Relaxed structures from a DFT study of the N vacancy at the threading edge (a-type) dislocation in AlN (P63mc)

They can include metastable forms and reference structures, such as a clean host or a free molecule. Learned potentials proposed many of the starting structures, and made any amorphous part.

The defect in the dipole's cell (Al340N339, charge -2, net moment 1 μB), relaxed in r2SCAN:
679
Lattice="26.4386 0 -0.0002 1.6211 26.9622 -0.0001 0 0 9.9566" pbc="T T T"
Al 20.741 18.981 0.048
Al 20.07 21.751 0.056
N 6.067 8.87 1.838
N 8.928 9.107 1.812
N 22.127 16.266 1.848
N 23.35 19.101 1.826
N 18.977 0.126 1.905
N 22.231 0.128 1.903
N 15.678 0.278 1.904
N 25.549 0.294 1.897
N 2.426 0.475 1.895
N 12.36 0.476 1.899
N 5.741 0.654 1.899
N 9.037 0.711 1.905
N 17.409 2.844 1.9
N 20.616 2.793 1.897
N 23.83 2.835 1.897
N 0.661 2.975 1.896
N 14.147 2.989 1.901
N 3.968 3.157 1.896
N 10.819 3.204 1.889
N 7.343 3.381 1.903
N 19.075 5.498 1.893
N 22.208 5.485 1.892
N 15.945 5.592 1.892
N 25.363 5.553 1.893
N 2.116 5.707 1.894
N 12.803 5.763 1.876
N 5.341 5.944 1.895
N 8.517 6.438 1.879
N 20.654 8.189 1.885
N 23.694 8.214 1.885
N 17.623 8.256 1.885
N 26.716 8.335 1.883
N 14.618 8.402 1.881
N 3.24 8.544 1.875
N 11.656 8.574 1.87
N 19.176 10.934 1.877
N 22.155 10.902 1.876
N 25.122 10.997 1.878
N 16.224 11.081 1.879
N 1.614 11.198 1.878
N 13.299 11.273 1.876
N 4.505 11.463 1.868
N 10.45 11.59 1.858
N 7.432 11.665 1.852
N 20.67 13.598 1.864
N 17.743 13.75 1.873
N 23.614 13.651 1.869
N 26.528 13.856 1.876
N 14.835 13.966 1.878
N 2.997 14.099 1.876
N 11.937 14.201 1.873
N 5.943 14.283 1.87
N 8.952 14.31 1.87
N 19.246 16.372 1.854
N 25.006 16.497 1.863
N 16.368 16.649 1.873
N 1.479 16.746 1.876
N 4.44 16.924 1.877
N 13.443 16.853 1.877
N 7.448 17 1.878
N 10.463 16.975 1.878
N 18.052 19.294 1.859
N 26.285 19.375 1.873
N 15.056 19.497 1.88
N 2.857 19.552 1.881
N 12.029 19.631 1.884
N 5.908 19.66 1.883
N 8.973 19.687 1.884
N 20.091 21.801 1.901
N 24.338 21.911 1.863
N 16.899 22.049 1.887
N 27.526 22.113 1.883
N 13.723 22.239 1.892
N 4.257 22.261 1.888
N 7.42 22.347 1.891
N 10.57 22.339 1.891
N 22.231 24.343 1.913
N 18.831 24.534 1.908
N 25.632 24.584 1.897
N 2.505 24.778 1.893
N 15.511 24.752 1.9
N 5.774 24.934 1.895
N 12.236 24.946 1.898
N 9.013 25.013 1.897
Al 7.583 8.051 2.438
Al 21.979 18.024 2.43
Al 19.387 18.156 2.438
Al 19 1.936 2.479
Al 22.223 1.94 2.478
Al 15.745 2.073 2.481
Al 25.495 2.084 2.477
Al 2.357 2.264 2.476
Al 12.454 2.252 2.49
Al 5.699 2.463 2.473
Al 9.057 2.544 2.477
Al 17.481 4.646 2.481
Al 20.633 4.594 2.48
Al 23.799 4.634 2.479
Al 0.561 4.765 2.479
Al 14.33 4.782 2.483
Al 3.801 4.947 2.472
Al 7.136 5.21 2.456
Al 19.116 7.294 2.482
Al 22.181 7.28 2.482
Al 25.245 7.348 2.483
Al 16.068 7.389 2.483
Al 1.843 7.493 2.483
Al 13.057 7.546 2.486
Al 4.806 7.704 2.479
Al 10.057 7.814 2.492
Al 17.658 10.048 2.481
Al 20.655 9.978 2.48
Al 23.664 10.004 2.481
Al 26.648 10.128 2.481
Al 14.697 10.197 2.479
Al 3.151 10.336 2.477
Al 11.759 10.393 2.466
Al 6.035 10.62 2.471
Al 8.922 10.782 2.471
Al 19.169 12.715 2.477
Al 22.153 12.68 2.477
Al 25.123 12.782 2.478
Al 16.229 12.874 2.478
Al 1.614 12.991 2.477
Al 13.312 13.076 2.474
Al 4.523 13.237 2.477
Al 10.422 13.339 2.478
Al 7.453 13.405 2.478
Al 20.659 15.357 2.473
Al 23.619 15.422 2.477
Al 17.738 15.537 2.478
Al 26.53 15.647 2.475
Al 14.845 15.77 2.474
Al 3.008 15.885 2.478
Al 5.962 16.05 2.48
Al 11.925 15.977 2.479
Al 8.952 16.078 2.48
Al 24.908 18.269 2.464
Al 16.486 18.448 2.469
Al 1.406 18.535 2.475
Al 13.508 18.64 2.477
Al 4.41 18.705 2.478
Al 7.448 18.779 2.479
Al 10.489 18.756 2.479
Al 18.448 21.064 2.468
Al 26.02 21.149 2.47
Al 2.714 21.333 2.473
Al 15.264 21.282 2.472
Al 5.86 21.445 2.475
Al 12.123 21.418 2.476
Al 8.994 21.474 2.477
Al 20.449 23.526 2.474
Al 24.007 23.673 2.471
Al 17.112 23.825 2.473
Al 27.342 23.887 2.471
Al 4.177 24.046 2.473
Al 13.832 24.029 2.475
Al 7.41 24.14 2.475
Al 10.612 24.133 2.476
Al 22.214 26.187 2.475
Al 18.911 26.323 2.479
Al 25.549 26.371 2.475
Al 15.596 26.538 2.481
Al 2.431 26.56 2.475
Al 5.741 26.73 2.473
Al 9.023 26.821 2.474
Al 12.277 26.751 2.475
Al 11.32 4.857 2.555
Al 23.074 20.762 2.556
N 11.21 4.971 4.33
N 7.528 8.033 4.293
N 6.03 10.608 4.344
N 8.915 10.76 4.326
N 20.657 15.352 4.349
N 22.095 18.011 4.296
N 19.292 18.149 4.318
N 24.976 18.237 4.337
N 19.004 1.955 4.389
N 22.228 1.959 4.388
N 15.75 2.096 4.388
N 25.495 2.109 4.384
N 2.35 2.288 4.384
N 12.447 2.295 4.396
N 5.688 2.486 4.389
N 9.049 2.579 4.399
N 20.638 4.602 4.382
N 23.798 4.645 4.381
N 17.489 4.653 4.381
N 0.552 4.778 4.379
N 14.337 4.795 4.373
N 3.777 4.955 4.375
N 7.09 5.208 4.369
N 19.12 7.29 4.375
N 22.181 7.278 4.374
N 25.239 7.344 4.373
N 16.079 7.381 4.372
N 1.824 7.482 4.368
N 13.081 7.535 4.361
N 4.767 7.679 4.359
N 10.089 7.723 4.363
N 17.656 10.035 4.369
N 20.656 9.968 4.369
N 23.667 9.993 4.369
N 26.654 10.112 4.368
N 14.696 10.182 4.366
N 3.155 10.317 4.365
N 11.756 10.37 4.36
N 19.164 12.701 4.362
N 22.156 12.668 4.361
N 25.137 12.763 4.364
N 16.219 12.855 4.366
N 1.632 12.967 4.366
N 13.298 13.054 4.367
N 4.535 13.221 4.36
N 10.408 13.32 4.354
N 7.457 13.389 4.351
N 23.633 15.402 4.354
N 17.729 15.518 4.361
N 26.556 15.617 4.361
N 14.828 15.743 4.366
N 3.025 15.866 4.366
N 5.97 16.037 4.364
N 11.91 15.959 4.365
N 8.948 16.066 4.363
N 16.435 18.425 4.358
N 1.433 18.52 4.365
N 13.485 18.626 4.37
N 4.42 18.697 4.37
N 10.48 18.748 4.372
N 7.449 18.774 4.371
N 23.027 20.766 4.35
N 18.345 21.061 4.371
N 26.025 21.152 4.379
N 2.717 21.338 4.38
N 15.24 21.284 4.382
N 12.115 21.421 4.381
N 5.861 21.452 4.38
N 8.992 21.478 4.38
N 20.472 23.575 4.394
N 24.01 23.694 4.39
N 17.104 23.861 4.393
N 27.342 23.91 4.385
N 4.177 24.065 4.384
N 10.608 24.147 4.385
N 13.825 24.05 4.389
N 7.41 24.155 4.385
N 22.22 26.214 4.396
N 18.915 26.352 4.393
N 25.552 26.402 4.387
N 2.431 26.589 4.385
N 15.591 26.573 4.392
N 5.74 26.754 4.387
N 9.02 26.842 4.39
N 12.271 26.778 4.392
Al 5.315 5.947 4.945
Al 8.428 6.511 4.944
Al 8.92 9.041 4.946
Al 23.44 19.076 4.945
Al 18.97 0.143 4.966
Al 22.229 0.148 4.962
Al 15.679 0.302 4.969
Al 25.547 0.321 4.964
Al 2.425 0.504 4.964
Al 12.359 0.521 4.973
Al 5.743 0.682 4.962
Al 9.041 0.744 4.964
Al 20.614 2.805 4.965
Al 17.406 2.859 4.965
Al 23.83 2.852 4.963
Al 0.658 2.997 4.962
Al 14.15 3.018 4.963
Al 3.963 3.183 4.958
Al 10.825 3.303 4.97
Al 7.334 3.414 4.957
Al 19.073 5.501 4.966
Al 22.206 5.49 4.966
Al 15.942 5.593 4.965
Al 25.359 5.561 4.962
Al 2.106 5.713 4.956
Al 12.778 5.76 4.955
Al 17.619 8.248 4.968
Al 20.651 8.185 4.969
Al 23.693 8.21 4.968
Al 26.715 8.326 4.968
Al 14.615 8.388 4.969
Al 3.237 8.524 4.966
Al 11.647 8.54 4.969
Al 6.072 8.845 4.954
Al 19.17 10.927 4.969
Al 22.154 10.896 4.97
Al 25.129 10.985 4.969
Al 16.213 11.065 4.968
Al 1.628 11.176 4.967
Al 13.284 11.245 4.965
Al 4.521 11.442 4.963
Al 10.433 11.55 4.962
Al 7.443 11.632 4.96
Al 20.666 13.6 4.968
Al 23.62 13.641 4.968
Al 17.734 13.74 4.967
Al 26.545 13.833 4.966
Al 14.821 13.942 4.965
Al 3.015 14.077 4.966
Al 11.92 14.173 4.966
Al 5.958 14.261 4.966
Al 8.951 14.29 4.964
Al 22.125 16.289 4.958
Al 19.247 16.398 4.962
Al 25.025 16.473 4.963
Al 16.357 16.631 4.964
Al 1.493 16.726 4.966
Al 13.434 16.832 4.968
Al 4.451 16.909 4.969
Al 7.453 16.988 4.968
Al 10.46 16.96 4.968
Al 20.753 19.057 5.032
Al 17.987 19.288 4.96
Al 26.309 19.361 4.962
Al 2.865 19.546 4.969
Al 15.039 19.489 4.968
Al 12.025 19.625 4.97
Al 5.912 19.658 4.97
Al 8.974 19.684 4.97
Al 20.046 21.776 5.02
Al 24.316 21.902 4.964
Al 16.887 22.072 4.98
Al 27.52 22.124 4.969
Al 4.257 22.273 4.969
Al 10.573 22.348 4.969
Al 13.724 22.25 4.971
Al 7.423 22.357 4.969
Al 22.209 24.364 4.964
Al 18.841 24.542 4.98
Al 25.621 24.609 4.965
Al 2.501 24.804 4.966
Al 15.515 24.782 4.972
Al 5.776 24.957 4.966
Al 9.018 25.033 4.966
Al 12.239 24.97 4.968
N 8.34 6.436 6.832
N 6.076 8.87 6.821
N 8.975 9.055 6.803
N 4.509 11.462 6.846
N 7.444 11.649 6.832
N 10.454 11.586 6.837
N 20.672 13.609 6.844
N 23.62 13.644 6.845
N 5.949 14.276 6.849
N 8.953 14.307 6.848
N 22.146 16.269 6.824
N 19.246 16.405 6.838
N 25.033 16.479 6.845
N 20.79 19.035 6.841
N 23.496 19.05 6.809
N 17.964 19.302 6.842
N 26.337 19.372 6.849
N 20.023 21.885 6.847
N 18.976 0.131 6.883
N 22.231 0.129 6.881
N 15.674 0.289 6.882
N 25.547 0.291 6.875
N 2.423 0.472 6.874
N 12.352 0.506 6.883
N 5.737 0.652 6.877
N 9.039 0.725 6.884
N 17.411 2.845 6.878
N 20.618 2.795 6.876
N 23.83 2.835 6.875
N 0.658 2.973 6.874
N 14.155 2.994 6.879
N 3.959 3.153 6.875
N 10.808 3.28 6.884
N 7.322 3.382 6.884
N 19.081 5.498 6.871
N 22.209 5.485 6.87
N 15.963 5.59 6.872
N 25.36 5.553 6.871
N 2.104 5.705 6.872
N 12.869 5.758 6.853
N 5.293 5.931 6.874
N 20.657 8.19 6.863
N 23.695 8.215 6.863
N 17.629 8.258 6.863
N 26.716 8.334 6.861
N 14.635 8.406 6.861
N 3.24 8.543 6.854
N 11.692 8.606 6.85
N 19.178 10.939 6.855
N 22.155 10.905 6.855
N 25.124 10.995 6.856
N 16.228 11.084 6.857
N 1.617 11.194 6.856
N 13.304 11.28 6.856
N 17.745 13.756 6.851
N 26.535 13.847 6.853
N 14.834 13.967 6.856
N 3.001 14.096 6.854
N 11.936 14.2 6.851
N 16.357 16.649 6.853
N 1.491 16.743 6.855
N 4.446 16.922 6.856
N 13.437 16.852 6.856
N 7.45 16.999 6.856
N 10.461 16.974 6.856
N 15.023 19.5 6.856
N 2.876 19.553 6.857
N 12.017 19.633 6.861
N 5.914 19.661 6.861
N 8.971 19.688 6.862
N 24.305 21.89 6.86
N 16.881 22.061 6.874
N 27.518 22.11 6.866
N 13.717 22.245 6.871
N 4.257 22.261 6.867
N 7.42 22.349 6.869
N 10.568 22.343 6.87
N 22.222 24.35 6.893
N 18.817 24.566 6.891
N 25.625 24.576 6.876
N 2.503 24.775 6.872
N 15.504 24.766 6.879
N 5.773 24.934 6.873
N 9.014 25.017 6.876
N 12.236 24.955 6.877
Al 7.073 5.21 7.446
Al 10.12 7.655 7.429
Al 7.595 8.047 7.436
Al 11.765 10.39 7.448
Al 8.938 10.747 7.439
Al 20.662 15.38 7.442
Al 23.632 15.413 7.448
Al 17.741 15.547 7.448
Al 22.109 18.016 7.445
Al 19.326 18.201 7.441
Al 18.449 21.064 7.425
Al 26.001 21.136 7.445
Al 15.257 21.282 7.449
Al 23.99 23.658 7.449
Al 17.109 23.835 7.45
Al 27.337 23.884 7.449
Al 19.001 1.939 7.457
Al 22.224 1.94 7.456
Al 15.742 2.08 7.46
Al 25.493 2.082 7.456
Al 2.353 2.26 7.455
Al 12.432 2.31 7.462
Al 5.693 2.46 7.451
Al 9.062 2.57 7.452
Al 17.488 4.646 7.46
Al 20.636 4.594 7.459
Al 23.798 4.634 7.458
Al 0.556 4.763 7.458
Al 14.338 4.783 7.465
Al 3.78 4.941 7.455
Al 11.205 5.065 7.525
Al 19.119 7.294 7.46
Al 22.182 7.28 7.46
Al 25.245 7.348 7.461
Al 16.076 7.387 7.46
Al 1.842 7.492 7.461
Al 13.067 7.541 7.453
Al 4.807 7.699 7.453
Al 17.659 10.05 7.458
Al 20.656 9.979 7.458
Al 23.664 10.004 7.459
Al 26.65 10.126 7.459
Al 14.699 10.198 7.455
Al 3.154 10.334 7.455
Al 6.038 10.617 7.45
Al 19.171 12.722 7.454
Al 22.153 12.684 7.453
Al 25.127 12.777 7.456
Al 16.231 12.877 7.455
Al 1.619 12.986 7.456
Al 13.313 13.077 7.452
Al 4.526 13.235 7.456
Al 10.421 13.333 7.456
Al 7.459 13.393 7.455
Al 26.548 15.633 7.455
Al 14.84 15.767 7.453
Al 3.017 15.881 7.457
Al 5.967 16.045 7.458
Al 11.921 15.975 7.457
Al 8.952 16.075 7.458
Al 24.99 18.251 7.455
Al 1.437 18.533 7.454
Al 16.445 18.45 7.45
Al 13.49 18.64 7.456
Al 4.421 18.704 7.457
Al 7.45 18.778 7.457
Al 10.483 18.756 7.457
Al 22.979 20.69 7.468
Al 2.712 21.331 7.45
Al 5.86 21.446 7.453
Al 12.12 21.42 7.454
Al 8.993 21.475 7.455
Al 20.428 23.549 7.454
Al 4.175 24.046 7.451
Al 13.83 24.035 7.453
Al 7.411 24.142 7.453
Al 10.612 24.137 7.454
Al 22.213 26.19 7.452
Al 18.905 26.34 7.46
Al 25.545 26.365 7.453
Al 2.429 26.558 7.453
Al 15.589 26.556 7.457
Al 5.739 26.729 7.452
Al 9.024 26.827 7.451
Al 12.278 26.763 7.454
N 1.824 7.481 9.346
N 13.078 7.53 9.34
N 4.765 7.679 9.333
N 10.078 7.718 9.347
N 7.527 8.021 9.299
N 17.655 10.033 9.347
N 20.656 9.966 9.347
N 23.668 9.991 9.347
N 26.655 10.111 9.346
N 14.694 10.18 9.344
N 3.155 10.316 9.343
N 11.754 10.368 9.348
N 6.03 10.609 9.323
N 8.914 10.765 9.295
N 19.162 12.696 9.339
N 22.158 12.663 9.339
N 25.14 12.759 9.342
N 16.215 12.85 9.343
N 1.632 12.967 9.345
N 13.297 13.053 9.347
N 4.535 13.221 9.339
N 10.407 13.321 9.333
N 7.456 13.39 9.328
N 20.658 15.338 9.32
N 23.641 15.39 9.328
N 17.72 15.506 9.333
N 26.556 15.618 9.342
N 14.826 15.743 9.346
N 3.025 15.866 9.345
N 5.97 16.038 9.342
N 11.909 15.959 9.344
N 8.947 16.067 9.341
N 22.113 17.973 9.322
N 19.272 18.113 9.325
N 24.972 18.243 9.337
N 16.433 18.425 9.346
N 1.432 18.52 9.348
N 22.979 20.774 9.285
N 18.379 21.054 9.345
N 19.004 1.955 9.368
N 22.228 1.959 9.366
N 15.75 2.094 9.369
N 25.495 2.109 9.362
N 2.35 2.288 9.363
N 12.45 2.288 9.369
N 5.69 2.486 9.369
N 9.05 2.573 9.376
N 20.638 4.601 9.361
N 23.799 4.645 9.36
N 17.49 4.652 9.362
N 0.553 4.778 9.359
N 14.337 4.792 9.364
N 3.781 4.957 9.361
N 11.199 4.966 9.357
N 7.104 5.212 9.371
N 19.12 7.289 9.353
N 22.181 7.277 9.353
N 25.239 7.344 9.351
N 16.079 7.38 9.352
N 13.484 18.627 9.351
N 4.42 18.698 9.35
N 10.48 18.749 9.351
N 7.448 18.774 9.35
N 26.012 21.149 9.354
N 2.714 21.337 9.357
N 15.248 21.281 9.361
N 12.117 21.42 9.36
N 5.86 21.451 9.358
N 8.992 21.478 9.358
N 20.475 23.556 9.39
N 24.005 23.696 9.367
N 17.108 23.857 9.37
N 27.34 23.91 9.363
N 13.827 24.049 9.367
N 4.176 24.065 9.362
N 10.608 24.146 9.364
N 7.41 24.155 9.363
N 22.218 26.212 9.375
N 18.917 26.35 9.376
N 25.551 26.401 9.364
N 2.431 26.589 9.363
N 15.594 26.569 9.37
N 5.74 26.753 9.365
N 9.02 26.84 9.367
N 12.271 26.775 9.371
Al 18.971 0.143 9.945
Al 22.229 0.148 9.94
Al 15.679 0.299 9.947
Al 25.547 0.321 9.942
Al 2.426 0.504 9.942
Al 12.363 0.515 9.94
Al 5.744 0.681 9.94
Al 9.04 0.74 9.939
Al 20.614 2.805 9.944
Al 17.406 2.858 9.943
Al 23.83 2.852 9.942
Al 0.659 2.997 9.94
Al 14.146 3.013 9.935
Al 3.966 3.183 9.937
Al 10.836 3.284 9.917
Al 7.343 3.411 9.93
Al 19.074 5.5 9.945
Al 22.206 5.489 9.944
Al 15.942 5.592 9.94
Al 25.359 5.56 9.941
Al 2.108 5.713 9.936
Al 12.767 5.751 9.914
Al 5.33 5.953 9.922
Al 8.507 6.511 9.895
Al 17.618 8.247 9.946
Al 20.651 8.184 9.947
Al 23.693 8.209 9.947
Al 26.715 8.325 9.946
Al 14.61 8.385 9.94
Al 3.238 8.523 9.943
Al 11.634 8.529 9.924
Al 6.068 8.845 9.928
Al 8.917 9.048 9.904
Al 19.169 10.923 9.947
Al 22.154 10.893 9.947
Al 25.13 10.982 9.948
Al 16.211 11.061 9.945
Al 1.628 11.176 9.946
Al 13.283 11.243 9.94
Al 4.52 11.442 9.942
Al 7.443 11.634 9.935
Al 10.43 11.55 9.937
Al 20.665 13.59 9.942
Al 23.623 13.633 9.947
Al 17.73 13.732 9.944
Al 26.544 13.833 9.946
Al 14.82 13.941 9.943
Al 3.015 14.077 9.945
Al 11.92 14.173 9.944
Al 5.957 14.262 9.944
Al 8.95 14.29 9.942
Al 22.13 16.252 9.942
Al 19.24 16.362 9.936
Al 25.021 16.472 9.941
Al 16.357 16.627 9.94
Al 1.492 16.727 9.945
Al 13.433 16.832 9.947
Al 4.451 16.909 9.948
Al 7.452 16.988 9.947
Al 10.459 16.96 9.947
Al 23.423 19.101 9.904
Al 17.993 19.286 9.931
Al 26.307 19.365 9.942
Al 2.864 19.547 9.949
Al 15.04 19.489 9.949
Al 12.025 19.625 9.95
Al 5.912 19.658 9.949
Al 8.974 19.684 9.949
Al 24.292 21.895 9.906
Al 16.902 22.066 9.944
Al 27.513 22.123 9.94
Al 13.728 22.249 9.947
Al 4.255 22.272 9.946
Al 10.574 22.348 9.947
Al 7.422 22.356 9.946
Al 22.213 24.363 9.941
Al 25.619 24.607 9.941
Al 2.5 24.803 9.944
Al 15.518 24.777 9.947
Al 5.776 24.956 9.944
Al 9.017 25.032 9.944
Al 12.239 24.968 9.945
Al 18.842 24.536 9.953
